Relaxed crystal structures

Ag2ZnSnTe2Se2 (C2), relaxed in r2SCAN+rVV10:
{"group": "C2", "cell": {"a": 14.115, "b": 5.989, "c": 5.958, "beta": 114.73}, "sites": [["Ag", "4c", 0.2494, 0, 0.2826], ["Zn", "2a", 0, 0.4863, 0], ["Sn", "2b", 0, 0.017, 0.5], ["Te", "4c", 0.1266, 0.7423, 0.8836], ["Se", "4c", 0.115, 0.2598, 0.3561]]}
